Relaxed point defects in AgSe6Y4Na3S2 (P2/m)

Each is one defect in a periodic cell, named by the atoms that it adds and removes. Nearby atoms may have rearranged, and its site needn't be the most stable one. Unless it was free, the lattice is the bulk crystal's, which may come from another functional.

Se in place of one Na atom (Ag8Na23S16Se49Y32, charge +3), loosely relaxed in r2SCAN:
128
Lattice="7.1003 -8.209 0.024 7.1003 8.209 0.024 0.0446 0 27.4504" pbc="T T T"
Ag 1.361 0.021 0.623
Ag 8.446 -4.117 0.671
Ag 8.425 0.009 0.678
Ag 8.423 4.103 0.684
Se 9.655 2.054 1.913
Se 5.945 -4.067 1.982
Se 2.421 -2.042 1.999
Se 9.554 -2.044 1.987
Se 5.932 0.043 2.017
Se 13.096 -0.025 2.046
Se 2.48 2.05 1.968
Se 5.902 4 2.004
Y 7.35 2.022 3.425
Y 7.135 -6.112 3.488
Y 7.142 -2.018 3.53
Y 3.581 -0.023 3.537
Y 7.082 6.025 3.471
Y 3.627 -4.091 3.585
Y 10.623 -4.071 3.579
Y 10.739 -0.011 3.599
Se 11.903 -2.065 5.197
Se 4.778 -2.034 5.184
Se 8.32 0.02 5.161
Se 11.895 2.054 5.192
Se 8.29 4.076 5.152
Se 8.334 -4.159 5.258
Se 1.306 0.186 5.357
Se 4.535 2.053 5.409
Na 5.916 -4.097 7.01
Na 2.369 -2.144 6.987
Na 9.476 -2.019 7.016
Na 6.031 -0.032 7.016
Se 2.481 1.926 6.984
Na 9.508 2.051 7.024
Na 5.996 4.138 7.041
Na 12.993 -0.007 7.05
Se 3.451 0.214 8.569
Se 7.214 -6.158 8.747
Se 3.516 4.004 8.704
Se 3.591 -4.093 8.843
Se 7.12 6.168 8.848
Se 7.094 -2.063 8.862
Se 10.664 -0.012 8.852
Se 7.121 2.054 8.85
Y 8.325 -4.117 10.495
Y 11.871 -2.011 10.507
Y 1.163 0.013 10.482
Y 8.284 -0.008 10.486
Y 11.789 2.024 10.494
Y 4.782 2.095 10.504
Y 8.3 4.113 10.481
Y 4.833 -2.199 10.569
S 2.415 -2.006 11.826
S 5.87 -0.015 11.847
S 5.954 -4.177 11.914
S 9.496 -2.077 11.883
S 13.022 0.01 11.911
S 2.388 2.041 11.872
S 9.482 2.05 11.913
S 5.915 4.126 11.886
Na 7.15 -6.162 13.841
Na 7.155 -2.056 13.849
Na 3.577 0.008 13.798
Na 10.675 0.007 13.842
Na 7.134 2.062 13.832
Na 3.586 4.115 13.808
Na 7.135 6.165 13.836
Na 10.672 4.075 13.858
S 8.318 -4.102 15.504
S 4.765 -2.056 15.484
S 11.865 -2.046 15.517
S 1.216 0 15.479
S 8.315 0.002 15.497
S 11.864 2.05 15.52
S 4.765 2.055 15.489
S 8.315 4.108 15.497
Y 5.943 -4.106 16.985
Y 2.389 -2.052 16.97
Y 9.49 -2.052 16.998
Y 5.94 0.002 16.978
Y 13.044 0.002 17.012
Y 2.389 2.054 16.972
Y 9.487 2.054 16.999
Y 5.94 4.106 16.982
Se 7.116 -6.156 18.598
Se 10.668 -4.103 18.606
Se 7.114 -2.049 18.593
Se 3.568 -0.001 18.58
Se 10.666 0.002 18.607
Se 7.114 2.053 18.591
Se 10.667 4.105 18.605
Se 7.116 6.156 18.594
Na 8.287 -4.102 20.477
Na 4.737 -2.054 20.468
Na 11.837 -2.052 20.493
Na 1.187 -0.003 20.453
Na 8.289 0.002 20.479
Na 4.738 2.051 20.466
Na 11.836 2.053 20.495
Na 8.289 4.102 20.478
Se 2.356 -2.062 22.344
Se 2.357 2.052 22.337
Se 5.928 -4.106 22.364
Se 9.456 -2.05 22.37
Se 5.934 -0.002 22.361
Se 13.027 -0.002 22.387
Se 9.456 2.052 22.378
Se 5.933 4.101 22.364
Y 10.659 -4.106 23.937
Y 3.559 -0.004 23.907
Y 10.66 -0.002 23.947
Y 10.663 4.102 23.95
Y 7.074 -6.158 23.99
Y 7.071 -2.056 23.995
Y 7.071 2.048 23.996
Y 7.071 6.157 23.99
Se 1.212 -0.003 25.52
Se 8.316 -4.108 25.553
Se 11.761 -2.055 25.627
Se 4.656 -2.05 25.598
Se 8.306 -0.004 25.563
Se 4.653 2.047 25.59
Se 11.763 2.046 25.624
Se 8.308 4.105 25.567
Ag 5.856 -4.104 26.777
Ag 5.839 0.004 26.799
Ag 12.953 -0.005 26.828
Ag 5.84 4.093 26.786

Se in place of one Na atom (Ag8Na23S16Se49Y32, charge -1), loosely relaxed in r2SCAN:
128
Lattice="7.1003 -8.209 0.024 7.1003 8.209 0.024 0.0446 0 27.4504" pbc="T T T"
Ag 8.414 -4.106 0.692
Ag 1.312 0 0.668
Ag 8.413 -0.001 0.692
Ag 8.412 4.105 0.693
Se 2.475 -2.053 1.916
Se 9.576 -2.054 1.94
Se 2.476 2.05 1.917
Se 9.575 2.052 1.94
Se 5.926 -4.107 1.956
Se 5.925 -0.002 1.956
Se 13.025 -0.002 1.98
Se 5.925 4.103 1.958
Y 7.159 -6.161 3.506
Y 7.158 -2.055 3.506
Y 7.157 2.048 3.507
Y 7.158 6.154 3.507
Y 3.578 -4.108 3.564
Y 3.579 -0.004 3.564
Y 10.678 -0.004 3.588
Y 3.579 4.1 3.566
Se 8.301 -4.112 5.145
Se 4.775 -2.06 5.144
Se 1.204 -0.007 5.121
Se 8.3 -0.007 5.145
Se 4.776 2.043 5.148
Se 8.301 4.098 5.145
Se 11.878 -2.058 5.169
Se 11.879 2.046 5.167
Na 5.936 -4.128 7.04
Na 2.374 -2.08 7.028
Na 9.468 -2.076 7.047
Na 5.922 -0.03 7.04
Na 2.37 2.025 7.032
Na 9.479 2.031 7.043
Na 5.932 4.084 7.038
Na 13.042 -0.02 7.062
Se 7.086 -2.072 8.847
Se 10.658 -0.025 8.849
Se 7.095 2.012 8.833
Se 3.558 4.074 8.819
Se 7.099 -6.194 8.854
Se 3.543 -0.046 8.851
Se 10.672 4.074 8.857
Se 7.102 6.133 8.852
Y 8.295 4.061 10.45
Y 8.28 -4.115 10.461
Y 4.716 -2.064 10.531
Y 11.816 -2.086 10.475
Y 1.196 -0.034 10.512
Y 8.28 -0.029 10.483
Y 4.707 1.989 10.494
Y 11.835 2.026 10.5
S 2.319 2.095 11.829
S 5.917 -4.132 11.936
S 2.323 -2.143 11.879
S 9.468 -2.076 11.939
S 5.955 -0.024 11.902
S 12.985 -0.04 11.926
S 9.467 2.023 11.932
S 5.889 4.042 11.89
Na 7.035 5.855 13.549
Na 7.154 -6.191 13.742
Na 3.599 -4.07 13.728
Na 7.11 -2.037 13.738
Na 7.12 2.003 13.726
Na 3.542 3.981 13.74
Na 10.699 -0.011 13.764
Se 2.648 0.464 14.949
S 0.614 -0.469 15.214
S 8.369 4.096 15.526
S 8.371 -4.079 15.603
S 4.933 -2.142 15.56
S 11.835 -2.038 15.607
S 8.353 0.022 15.555
S 11.875 2.06 15.597
S 4.95 2.187 15.607
Y 2.455 -1.892 16.772
Y 5.972 -4.102 17.024
Y 9.488 -2.013 17.024
Y 5.961 0.014 16.957
Y 9.506 2.114 17.01
Y 6.041 4.189 17.031
Y 12.931 0.011 17.124
Y 2.543 2.209 17.109
Se 7.192 -6.185 18.619
Se 3.577 -4.033 18.584
Se 3.618 0.027 18.643
Se 7.155 2.073 18.647
Se 7.223 6.227 18.635
Se 10.771 -3.992 18.726
Se 7.141 -2.028 18.661
Se 10.629 0.041 18.711
Na 4.753 -2.028 20.427
Na 1.26 0.008 20.438
Na 8.343 4.133 20.429
Na 8.325 -4.074 20.471
Na 11.934 -1.996 20.503
Na 8.282 0.016 20.476
Na 4.806 2.067 20.465
Na 11.861 2.11 20.468
Se 5.955 -4.09 22.346
Se 2.381 -2.041 22.332
Se 2.384 2.066 22.325
Se 9.482 -2.04 22.354
Se 5.956 0.011 22.358
Se 13.063 0.02 22.377
Se 9.479 2.066 22.353
Se 5.963 4.12 22.354
Y 3.578 -4.093 23.908
Y 10.683 -4.093 23.93
Y 3.579 0.011 23.911
Y 10.68 0.014 23.93
Y 7.104 -6.141 23.989
Y 7.102 -2.04 23.991
Y 7.102 2.066 23.993
Y 7.103 6.17 23.992
Se 8.336 -4.091 25.535
Se 1.232 0.014 25.512
Se 8.334 0.012 25.536
Se 8.333 4.117 25.537
Se 4.684 -2.043 25.551
Se 11.783 -2.041 25.573
Se 4.682 2.063 25.552
Se 11.785 2.064 25.574
Ag 5.846 -4.095 26.8
Ag 5.844 0.01 26.799
Ag 12.943 0.009 26.824
Ag 5.843 4.115 26.801

Se in place of one Na atom (Ag8Na23S16Se49Y32, charge -3), loosely relaxed in r2SCAN:
128
Lattice="7.1003 -8.209 0.024 7.1003 8.209 0.024 0.0446 0 27.4504" pbc="T T T"
Ag 8.417 -4.104 0.702
Ag 1.316 0.003 0.679
Ag 8.418 -0.002 0.704
Ag 8.417 4.108 0.705
Se 9.593 -2.053 1.937
Se 2.492 -2.048 1.914
Se 2.495 2.053 1.91
Se 9.592 2.053 1.934
Se 5.936 -4.101 1.951
Se 5.937 0.003 1.956
Se 13.037 -0.001 1.976
Se 5.937 4.105 1.956
Y 7.176 -6.155 3.516
Y 7.172 -2.049 3.526
Y 7.175 2.055 3.529
Y 7.172 6.156 3.526
Y 3.596 -4.103 3.588
Y 3.596 0.003 3.596
Y 10.696 0.001 3.613
Y 3.596 4.104 3.596
Se 8.307 -4.101 5.13
Se 4.797 -2.054 5.14
Se 1.206 0 5.106
Se 8.32 0.002 5.133
Se 4.798 2.053 5.138
Se 8.322 4.106 5.134
Se 11.897 -2.047 5.164
Se 11.909 2.054 5.158
Na 5.97 -0.011 7.139
Na 2.274 2.056 7.116
Na 5.97 4.118 7.137
Na 5.975 -4.111 7.218
Na 2.394 -2.073 7.158
Na 9.492 -2.028 7.181
Na 13.076 0.009 7.241
Na 9.647 2.054 7.161
Se 10.589 -4.179 8.782
Se 3.487 0.08 8.758
Se 7.3 2.055 8.774
Se 3.614 -4.119 8.888
Se 7.159 -2.063 8.88
Se 10.714 0.02 8.912
Se 7.159 6.171 8.88
Se 7.086 -6.154 8.955
Y 4.694 -1.902 10.347
Y 4.887 2.054 10.286
Y 11.795 -2.195 10.372
Y 8.362 -0.039 10.501
Y 8.363 4.148 10.501
Y 1.086 0.168 10.847
Y 8.186 -4.268 10.87
Y 12.028 2.055 10.915
S 5.657 -3.649 11.941
S 6.007 0.054 11.88
S 2.901 2.055 11.893
S 6.006 4.055 11.879
S 9.45 -2.096 12.005
S 2.349 -2.003 11.98
S 12.757 -0.45 11.967
S 9.473 2.054 12.037
Se 7.115 -6.154 12.676
Na 3.603 0.018 13.634
Na 7.091 2.054 13.62
Na 3.604 4.09 13.636
Na 3.563 -4.062 13.69
Na 7.095 -2.051 13.671
Na 10.661 -0.043 13.714
Na 7.093 6.154 13.669
S 8.341 -4.044 15.638
S 11.858 -2.065 15.608
S 4.758 -2.04 15.584
S 1.24 -0.06 15.613
S 8.294 0.001 15.6
S 4.778 2.052 15.569
S 11.784 2.053 15.649
S 8.294 4.103 15.601
Y 5.943 -4.127 16.935
Y 2.364 2.052 16.913
Y 2.385 -2.055 17
Y 9.485 -2.049 17.025
Y 5.929 -0.001 16.999
Y 13.043 0.022 16.959
Y 9.478 2.052 17.021
Y 5.929 4.104 16.999
Se 7.117 -6.157 18.625
Se 3.564 0.016 18.641
Se 10.664 -4.121 18.665
Se 7.097 -2.055 18.655
Se 10.674 -0.001 18.678
Se 7.098 2.052 18.669
Se 10.674 4.104 18.678
Se 7.097 6.159 18.654
Na 8.287 -4.109 20.399
Na 11.837 -2.06 20.426
Na 4.736 -2.045 20.402
Na 1.186 0.003 20.374
Na 8.286 -0.008 20.414
Na 4.73 2.052 20.409
Na 11.847 2.051 20.417
Na 8.286 4.111 20.415
Se 5.93 -4.104 22.344
Se 9.452 -2.054 22.344
Se 2.352 -2.05 22.32
Se 5.929 0.001 22.348
Se 2.351 2.052 22.319
Se 9.452 2.052 22.344
Se 5.929 4.104 22.348
Se 13.031 0 22.368
Y 10.651 -4.105 23.921
Y 3.551 0 23.897
Y 10.651 -0.001 23.919
Y 10.651 4.105 23.919
Y 7.075 -6.156 23.978
Y 7.076 -2.053 23.979
Y 7.076 2.053 23.982
Y 7.076 6.156 23.979
Se 8.307 -4.104 25.531
Se 4.66 -2.052 25.543
Se 1.206 0 25.507
Se 8.308 -0.001 25.531
Se 4.659 2.052 25.545
Se 8.308 4.106 25.532
Se 11.76 -2.052 25.566
Se 11.759 2.052 25.565
Ag 5.82 -4.106 26.812
Ag 5.821 0 26.815
Ag 12.92 0.001 26.836
Ag 5.821 4.105 26.815

Se in place of one Na atom (Ag8Na23S16Se49Y32, charge +2, atomic moments summing to 0.7 μB), loosely relaxed in r2SCAN:
128
Lattice="7.1003 -8.209 0.024 7.1003 8.209 0.024 0.0446 0 27.4504" pbc="T T T"
Ag 1.321 -0.037 0.641
Ag 8.417 -4.151 0.668
Ag 8.385 -0.027 0.666
Ag 8.368 4.007 0.661
Se 2.425 -2.14 1.9
Se 2.464 2.007 1.935
Se 9.646 2.001 1.896
Se 5.92 -4.124 1.968
Se 9.53 -2.078 1.963
Se 13.018 -0.068 1.975
Se 5.9 -0.006 2.013
Se 5.869 3.951 2.002
Y 7.341 1.986 3.39
Y 7.124 -6.201 3.473
Y 7.125 -2.081 3.527
Y 3.496 -0.116 3.492
Y 7.097 6.043 3.457
Y 3.605 -4.137 3.576
Y 10.587 -4.103 3.567
Y 10.717 -0.061 3.601
Se 1.144 -0.089 5.092
Se 8.266 4.019 5.133
Se 8.292 -4.187 5.198
Se 4.749 -2.066 5.174
Se 11.865 -2.118 5.184
Se 8.302 -0.017 5.155
Se 11.877 2.016 5.183
Se 4.522 1.979 5.4
Na 5.959 -4.111 7.01
Na 2.336 -2.117 6.951
Na 9.5 -2.065 7.035
Na 6.07 -0.043 7.028
Na 13.053 0.005 7.039
Se 2.659 1.847 6.996
Na 9.513 2.055 7.033
Na 5.976 4.175 7.072
Se 3.518 0.252 8.626
Se 7.203 -6.104 8.844
Se 3.622 -4.038 8.864
Se 10.729 -4.004 8.928
Se 7.134 -2.023 8.893
Se 10.695 0.039 8.89
Se 7.14 2.11 8.88
Se 7.157 6.229 8.894
Y 8.37 -4.061 10.529
Y 8.323 0.05 10.515
Y 1.168 0.081 10.516
Y 11.855 2.07 10.508
Y 8.343 4.169 10.507
Y 4.869 -2.147 10.59
Y 11.887 -1.964 10.569
Y 4.823 2.192 10.558
S 2.453 -1.949 11.858
S 5.897 0.04 11.878
S 2.425 2.093 11.924
S 9.512 2.107 11.944
S 5.976 -4.103 11.967
S 9.498 -1.997 11.969
S 13.06 0.076 11.989
S 5.984 4.181 11.972
Na 7.151 -6.147 13.83
Na 3.59 -4.111 13.816
Na 10.681 -4.073 13.834
Na 7.163 -2.038 13.833
Na 3.589 0.029 13.78
Na 10.67 0.031 13.823
Na 7.14 2.077 13.814
Na 7.145 6.175 13.823
S 8.319 -4.096 15.523
S 4.769 -2.044 15.5
S 11.867 -2.039 15.532
S 1.22 0.006 15.495
S 8.315 0.012 15.519
S 4.768 2.064 15.503
S 11.867 2.059 15.536
S 8.32 4.114 15.516
Y 5.943 -4.099 16.988
Y 2.395 -2.047 16.973
Y 9.494 -2.046 17.002
Y 5.94 0.008 16.983
Y 13.044 0.006 17.012
Y 2.394 2.059 16.976
Y 9.492 2.062 17.002
Y 5.942 4.113 16.985
Se 7.118 -6.152 18.602
Se 10.671 -4.098 18.612
Se 7.116 -2.045 18.598
Se 3.569 0.003 18.587
Se 10.668 0.007 18.613
Se 7.116 2.058 18.597
Se 10.67 4.11 18.614
Se 7.12 6.161 18.599
Na 1.186 -0.004 20.449
Na 8.287 -4.102 20.473
Na 4.736 -2.057 20.464
Na 11.836 -2.052 20.489
Na 8.286 0 20.474
Na 4.737 2.05 20.462
Na 11.834 2.051 20.491
Na 8.286 4.098 20.473
Se 5.92 -4.11 22.343
Se 2.344 -2.064 22.321
Se 9.447 -2.055 22.348
Se 5.922 -0.008 22.338
Se 2.346 2.046 22.316
Se 5.921 4.099 22.34
Se 13.018 -0.005 22.368
Se 9.447 2.046 22.352
Y 10.645 -4.112 23.92
Y 3.546 -0.009 23.892
Y 10.648 -0.006 23.931
Y 10.649 4.099 23.929
Y 7.064 -6.163 23.979
Y 7.063 -2.061 23.979
Y 7.062 2.044 23.973
Y 7.062 6.154 23.977
Se 8.301 -4.112 25.535
Se 1.203 -0.006 25.508
Se 8.292 -0.007 25.539
Se 8.291 4.098 25.536
Se 4.649 -2.053 25.565
Se 11.749 -2.065 25.591
Se 4.648 2.042 25.557
Se 11.749 2.048 25.59
Ag 5.83 -4.103 26.78
Ag 5.813 0.001 26.806
Ag 12.934 -0.004 26.792
Ag 5.811 4.09 26.796

Se in place of one Na atom (Ag8Na23S16Se49Y32, charge -2, atomic moments summing to 0.7 μB), loosely relaxed in r2SCAN:
128
Lattice="7.1003 -8.209 0.024 7.1003 8.209 0.024 0.0446 0 27.4504" pbc="T T T"
Ag 8.418 -4.105 0.7
Ag 1.317 0.003 0.676
Ag 8.416 -0.001 0.701
Ag 8.416 4.108 0.701
Se 9.587 -2.053 1.948
Se 2.487 -2.049 1.924
Se 2.491 2.053 1.924
Se 9.584 2.053 1.95
Se 5.935 -4.101 1.963
Se 5.934 0.003 1.966
Se 13.035 0 1.987
Se 5.934 4.105 1.966
Y 7.173 -6.155 3.52
Y 7.171 -2.05 3.528
Y 7.169 2.054 3.533
Y 7.171 6.158 3.528
Y 3.59 -4.101 3.586
Y 3.589 0.001 3.594
Y 10.69 0 3.61
Y 3.589 4.107 3.594
Se 8.307 -4.104 5.148
Se 1.207 0.002 5.125
Se 8.317 0.003 5.149
Se 4.791 -2.055 5.155
Se 11.891 -2.045 5.179
Se 4.789 2.054 5.153
Se 11.899 2.054 5.171
Se 8.316 4.105 5.15
Na 5.964 -4.105 7.148
Na 2.386 -2.075 7.115
Na 9.485 -2.028 7.137
Na 5.951 -0.022 7.099
Na 2.33 2.054 7.084
Na 9.595 2.054 7.117
Na 5.948 4.132 7.1
Na 13.064 0.007 7.171
Se 10.588 -4.151 8.834
Se 3.49 0.051 8.81
Se 7.248 2.055 8.8
Se 7.094 -6.155 8.91
Se 3.602 -4.129 8.888
Se 7.144 -2.07 8.9
Se 10.702 0.027 8.91
Se 7.143 6.179 8.899
Y 4.877 2.055 10.318
Y 11.799 -2.154 10.422
Y 4.7 -1.947 10.399
Y 8.351 -0.032 10.511
Y 8.351 4.141 10.51
Y 1.115 0.127 10.731
Y 8.215 -4.231 10.759
Y 11.987 2.054 10.782
S 5.661 -3.785 11.947
S 5.983 0.037 11.889
S 2.86 2.056 11.935
S 5.984 4.073 11.889
S 9.443 -2.096 11.999
S 2.343 -2.004 11.974
S 12.757 -0.315 11.97
S 9.472 2.055 12.006
Se 7.454 -6.163 12.699
Na 7.082 -2.076 13.701
Na 3.609 -0.008 13.701
Na 7.094 2.053 13.669
Na 3.61 4.115 13.701
Na 7.082 6.187 13.7
Na 10.631 -0.028 13.752
Na 10.634 4.135 13.752
S 8.344 -4.043 15.618
S 11.856 -2.06 15.586
S 4.756 -2.044 15.563
S 1.244 -0.061 15.596
S 8.297 0.004 15.581
S 4.774 2.052 15.557
S 11.801 2.052 15.607
S 8.296 4.102 15.58
Y 5.947 -4.125 16.934
Y 2.362 2.053 16.922
Y 2.384 -2.058 16.999
Y 9.485 -2.047 17.023
Y 5.931 -0.004 16.994
Y 13.047 0.02 16.958
Y 9.488 2.053 17.011
Y 5.931 4.108 16.994
Se 7.111 -6.157 18.618
Se 7.098 -2.053 18.643
Se 3.565 0.013 18.63
Se 7.102 2.052 18.646
Se 7.098 6.158 18.643
Se 10.665 -4.117 18.654
Se 10.674 0.003 18.661
Se 10.674 4.101 18.661
Na 8.284 -4.108 20.42
Na 4.737 -2.051 20.416
Na 11.838 -2.054 20.44
Na 1.184 0.003 20.396
Na 8.286 -0.002 20.429
Na 4.736 2.052 20.423
Na 11.84 2.052 20.435
Na 8.286 4.106 20.429
Se 5.931 -4.106 22.345
Se 2.355 -2.051 22.32
Se 9.455 -2.053 22.344
Se 5.929 -0.001 22.349
Se 2.354 2.052 22.32
Se 9.454 2.052 22.346
Se 5.929 4.105 22.349
Se 13.031 0.002 22.369
Y 10.653 -4.105 23.924
Y 3.553 0.001 23.9
Y 10.654 0 23.922
Y 10.654 4.104 23.922
Y 7.078 -6.157 23.982
Y 7.078 -2.053 23.982
Y 7.079 2.052 23.983
Y 7.078 6.158 23.982
Se 8.309 -4.105 25.534
Se 4.662 -2.052 25.544
Se 1.209 0.001 25.51
Se 8.311 -0.001 25.535
Se 4.663 2.052 25.546
Se 8.311 4.106 25.534
Se 11.763 -2.052 25.569
Se 11.763 2.052 25.569
Ag 5.825 -4.105 26.813
Ag 5.825 -0.001 26.814
Ag 12.925 0 26.837
Ag 5.825 4.105 26.814

Se in place of one Ag atom (Ag7Na24S16Se49Y32, charge +3), loosely relaxed in r2SCAN:
128
Lattice="7.1003 -8.209 0.024 7.1003 8.209 0.024 0.0446 0 27.4504" pbc="T T T"
Ag 8.434 -4.124 0.722
Ag 1.28 0.002 0.7
Ag 8.442 0.002 0.679
Ag 8.432 4.131 0.725
Se 5.945 -4.091 1.946
Se 2.505 -2.025 1.926
Se 9.566 -2.045 1.94
Se 5.855 0.011 1.901
Se 2.505 2.03 1.926
Se 9.564 2.049 1.941
Se 5.944 4.096 1.949
Se 13.022 0.002 1.966
Y 7.15 -6.166 3.511
Y 7.15 6.172 3.512
Y 3.607 -4.094 3.577
Y 7.217 -2.149 3.583
Y 10.696 0.002 3.617
Y 7.217 2.156 3.588
Y 3.606 4.098 3.579
Y 3.474 0.003 3.682
Se 4.809 -2.031 5.127
Se 8.271 0.002 5.101
Se 4.808 2.036 5.13
Se 8.331 -4.134 5.164
Se 11.885 -2.056 5.169
Se 1.157 0.002 5.167
Se 11.885 2.06 5.168
Se 8.333 4.14 5.165
Na 5.959 -4.113 7.121
Na 9.515 -2.057 7.134
Na 2.409 -2.044 7.125
Na 5.964 0 7.117
Na 2.409 2.046 7.125
Na 9.516 2.059 7.135
Na 5.959 4.116 7.124
Na 13.028 0.002 7.151
Se 7.135 -6.158 8.896
Se 3.587 -4.101 8.88
Se 7.137 -2.054 8.891
Se 3.588 0 8.88
Se 10.679 0 8.905
Se 7.137 2.054 8.891
Se 3.586 4.102 8.881
Se 7.135 6.16 8.896
Y 8.313 -4.106 10.536
Y 4.764 -2.052 10.525
Y 11.861 -2.054 10.55
Y 1.212 0 10.516
Y 8.31 0 10.536
Y 4.764 2.052 10.525
Y 11.861 2.054 10.55
Y 8.312 4.106 10.536
S 5.937 -4.104 11.968
S 2.388 -2.053 11.956
S 9.485 -2.053 11.98
S 5.937 0 11.969
S 13.034 0 11.992
S 2.387 2.053 11.956
S 9.485 2.053 11.979
S 5.937 4.105 11.968
Na 7.118 -6.157 13.732
Na 10.662 -4.106 13.743
Na 7.115 -2.054 13.732
Na 3.562 0 13.719
Na 10.66 0 13.745
Na 7.115 2.053 13.732
Na 10.663 4.105 13.744
Na 7.118 6.156 13.732
S 8.305 -4.105 15.528
S 4.751 -2.052 15.517
S 11.853 -2.053 15.539
S 1.206 -0.001 15.504
S 8.301 -0.001 15.525
S 4.75 2.052 15.517
S 11.853 2.052 15.539
S 8.305 4.104 15.527
Y 5.932 -4.105 16.945
Y 2.379 -2.053 16.938
Y 5.932 0 16.947
Y 2.379 2.052 16.938
Y 5.932 4.104 16.945
Y 9.479 -2.05 16.958
Y 13.033 0 16.968
Y 9.479 2.05 16.958
Se 7.108 -6.157 18.6
Se 10.66 -4.102 18.611
Se 7.107 -2.053 18.597
Se 3.565 0 18.586
Se 10.661 0 18.609
Se 7.107 2.053 18.597
Se 10.66 4.101 18.611
Se 7.108 6.156 18.601
Na 8.275 -4.107 20.335
Na 4.742 -2.055 20.336
Na 1.193 0 20.314
Na 8.275 0.001 20.321
Na 4.743 2.054 20.336
Na 8.275 4.104 20.336
Na 11.849 -2.043 20.355
Na 11.848 2.043 20.356
Se 2.378 -2.086 22.341
Se 9.46 -2.007 22.326
Se 9.461 2.007 22.33
Se 2.383 2.079 22.346
Se 5.911 -4.089 22.389
Se 5.929 -0.001 22.389
Se 13.073 -0.003 22.375
Se 5.911 4.079 22.395
Y 3.488 -0.009 23.811
Y 10.598 -3.996 23.853
Y 7.124 -2.072 23.935
Y 10.754 -0.001 23.908
Y 7.129 2.063 23.939
Y 10.603 3.999 23.862
Y 7.098 -6.15 24.004
Y 7.097 6.145 24.005
Se 1.241 -0.002 25.528
Se 8.354 -0.007 25.529
Se 8.34 -4.092 25.552
Se 11.757 -2.075 25.594
Se 11.76 2.066 25.595
Se 8.335 4.083 25.555
Se 4.697 -1.958 25.729
Se 4.701 1.93 25.768
Ag 5.839 -4.126 26.793
Ag 12.92 -0.005 26.814
Ag 5.838 4.123 26.794
Se 5.765 -0.002 26.924

Se in place of one Ag atom (Ag7Na24S16Se49Y32, charge +1), loosely relaxed in r2SCAN:
128
Lattice="7.1003 -8.209 0.024 7.1003 8.209 0.024 0.0446 0 27.4504" pbc="T T T"
Ag 8.734 -0.052 0.607
Ag 8.403 -4.122 0.682
Ag 1.324 -0.004 0.665
Ag 8.421 4.104 0.687
Se 2.489 -2.053 1.931
Se 2.5 2.048 1.927
Se 5.952 -4.093 1.959
Se 9.593 -2.081 1.981
Se 5.976 0.04 2.033
Se 13.034 -0.006 1.986
Se 9.564 2.051 1.991
Se 5.954 4.085 1.996
Y 7.165 -6.162 3.504
Y 7.167 6.159 3.522
Y 3.618 -4.096 3.575
Y 7.203 -2.106 3.575
Y 3.539 0.001 3.603
Y 10.708 0 3.628
Y 7.197 2.1 3.634
Y 3.624 4.083 3.605
Se 4.808 -2.03 5.15
Se 8.329 -4.124 5.173
Se 11.899 -2.057 5.203
Se 1.203 0.004 5.15
Se 8.325 -0.015 5.186
Se 4.787 2.033 5.193
Se 11.904 2.059 5.19
Se 8.351 4.138 5.196
Na 5.962 -4.112 7.074
Na 9.516 -2.058 7.089
Na 2.413 -2.043 7.066
Na 5.963 -0.008 7.081
Na 13.06 0.001 7.097
Na 2.406 2.045 7.069
Na 9.52 2.053 7.088
Na 5.961 4.113 7.081
Se 7.138 -6.159 8.907
Se 3.588 -4.103 8.891
Se 7.135 -2.057 8.904
Se 3.584 -0.002 8.89
Se 10.686 -0.002 8.916
Se 7.137 2.052 8.903
Se 3.586 4.101 8.894
Se 7.137 6.158 8.906
Y 8.314 -4.106 10.536
Y 4.763 -2.052 10.525
Y 11.862 -2.054 10.547
Y 1.213 -0.003 10.516
Y 8.313 -0.002 10.533
Y 4.764 2.048 10.523
Y 11.862 2.05 10.547
Y 8.314 4.103 10.534
S 5.937 -4.108 11.974
S 2.388 -2.057 11.964
S 9.488 -2.054 11.987
S 5.94 -0.003 11.976
S 13.037 -0.002 12
S 9.488 2.05 11.986
S 2.388 2.05 11.963
S 5.938 4.102 11.973
Na 7.118 -6.162 13.744
Na 7.117 -2.059 13.743
Na 3.567 -0.005 13.729
Na 7.115 2.047 13.743
Na 3.565 4.097 13.731
Na 7.116 6.15 13.743
Na 10.665 -0.006 13.755
Na 10.666 4.1 13.755
S 8.301 -4.111 15.522
S 4.749 -2.057 15.51
S 11.848 -2.059 15.532
S 1.202 -0.006 15.496
S 8.297 -0.007 15.521
S 4.747 2.044 15.51
S 11.849 2.046 15.531
S 8.299 4.098 15.519
Y 2.375 -2.06 16.946
Y 2.375 2.047 16.949
Y 5.926 -4.112 16.957
Y 9.476 -2.057 16.971
Y 5.926 -0.007 16.96
Y 13.027 -0.005 16.979
Y 9.476 2.046 16.968
Y 5.925 4.099 16.956
Se 7.105 -6.165 18.595
Se 10.653 -4.107 18.61
Se 7.102 -2.061 18.594
Se 3.553 -0.008 18.58
Se 10.654 -0.005 18.604
Se 7.101 2.048 18.589
Se 10.653 4.095 18.603
Se 7.101 6.152 18.592
Na 8.277 -4.116 20.423
Na 4.72 -2.071 20.4
Na 11.831 -2.044 20.425
Na 1.182 -0.008 20.393
Na 8.272 -0.002 20.4
Na 4.725 2.042 20.397
Na 11.83 2.039 20.426
Na 8.271 4.094 20.402
Se 5.891 -4.169 22.3
Se 2.297 -2.106 22.271
Se 5.911 -0.017 22.299
Se 9.439 2.019 22.321
Se 2.362 2.055 22.33
Se 5.878 4.107 22.322
Se 9.427 -2.011 22.353
Se 13.025 -0.012 22.361
Y 3.499 -0.093 23.82
Y 10.6 -4.043 23.894
Y 6.989 -2.144 23.906
Y 10.703 0.027 23.903
Y 7.067 2.076 23.86
Y 10.627 4.092 23.934
Y 7.079 -6.174 23.989
Y 7.062 6.135 23.99
Se 8.297 -4.112 25.524
Se 4.644 -2.046 25.462
Se 8.221 -0.059 25.515
Se 1.2 -0.028 25.5
Se 4.627 1.973 25.539
Se 8.256 4.049 25.52
Se 11.721 -2.047 25.578
Se 11.755 2.051 25.59
Ag 5.791 -4.02 26.79
Ag 12.932 -0.008 26.827
Ag 5.802 4.146 26.827
Se 6.289 0.748 27.083
